Relaxed point defects in GeCu2TeS2 (Cc)

Each is one defect in a periodic cell, named by the atoms that it adds and removes. Nearby atoms may have rearranged, and its site needn't be the most stable one. Unless it was free, the lattice is the bulk crystal's, which may come from another functional.

One Cu vacancy (Cu15Ge8S16Te8), relaxed in r2SCAN:
47
Lattice="5.5692 5.8261 -6.3742 -5.5692 5.8261 6.3742 13.5301 -23.3044 -0.0294" pbc="T T T"
Ge 14.503 -12.686 -3.182
Ge 11.149 -6.818 -3.177
Ge 7.772 -0.995 -3.174
Cu 4.499 1.222 -3.177
Ge 4.367 4.885 -3.163
Cu 14.636 -16.255 -3.081
Cu 11.272 -10.467 -3.058
Cu 7.891 -4.64 -3.066
S 13.438 -14.456 -2.446
S 13.456 -10.686 -2.394
S 10.081 -8.649 -2.41
S 10.077 -4.857 -2.409
S 6.693 -2.825 -2.423
S 6.672 0.97 -2.418
S 3.315 3.027 -2.429
S 3.293 6.824 -2.358
Cu 3.451 3.109 -0.153
Cu 10.258 -8.52 -0.132
Cu 6.857 -2.703 -0.149
Ge 13.404 -22.315 0.045
Ge 10.132 -16.5 0.036
Ge 6.655 -10.676 -0.005
Cu 10.152 -12.865 0.126
Cu 6.815 -7.06 0.108
Ge 3.325 -4.844 0.068
Cu 3.378 -1.27 0.109
Cu -0.007 4.739 0.167
Te 12.592 -16.24 0.625
Te 9.104 -10.637 0.747
S 5.579 -8.85 0.741
S 12.381 -20.432 0.765
S 8.98 -14.694 0.759
S 8.996 -6.805 0.777
Te 5.782 -4.836 0.776
S 2.21 -3.093 0.774
S 5.575 -0.997 0.771
Te 2.346 0.987 0.766
S 2.219 4.834 0.791
S 12.295 -12.557 0.857
Cu 9.144 -14.798 3.038
Cu 5.792 -8.981 3.011
Cu 2.408 -3.161 3.03
Cu -1.021 2.709 3.069
Te 8.03 -12.677 3.947
Te 1.261 -1.041 3.944
Te -2.13 4.846 3.94
Te 4.656 -6.878 3.955
